Relaxed crystal structures

Ge2SiAs3 (P-3m1), relaxed in r2SCAN+rVV10:
{"group": "P-3m1", "cell": {"a": 3.737, "c": 9.252}, "sites": [["Si", "1a", 0, 0, 0], ["Ge", "2d", "1/3", "2/3", 0.6664], ["As", "2d", "1/3", "2/3", 0.1526], ["As", "1b", 0, 0, 0.5]]}

Cs2K (I4/mmm), relaxed in r2SCAN+rVV10:
{"group": "I4/mmm", "cell": {"a": 5.218, "c": 22.638}, "sites": [["Cs", "4e", 0, 0, 0.3447], ["K", "2a", 0, 0, 0]]}

Cs2K (I4/mmm), no spin, relaxed in r2SCAN+rVV10:
{"group": "I4/mmm", "cell": {"a": 5.916, "c": 17.457}, "sites": [["Cs", "4e", 0, 0, 0.3427], ["K", "2a", 0, 0, 0]]}

BaB6 (Pm-3m), relaxed in r2SCAN+rVV10:
{"group": "Pm-3m", "cell": {"a": 4.26}, "sites": [["Ba", "1a", 0, 0, 0], ["B", "6f", 0.2054, 0.5, 0.5]]}

CaHg4 (I4/m), relaxed in r2SCAN+rVV10:
{"group": "I4/m", "cell": {"a": 6.961, "c": 4.943}, "sites": [["Ca", "2a", 0, 0, 0], ["Hg", "8h", 0.2018, 0.426, 0]]}
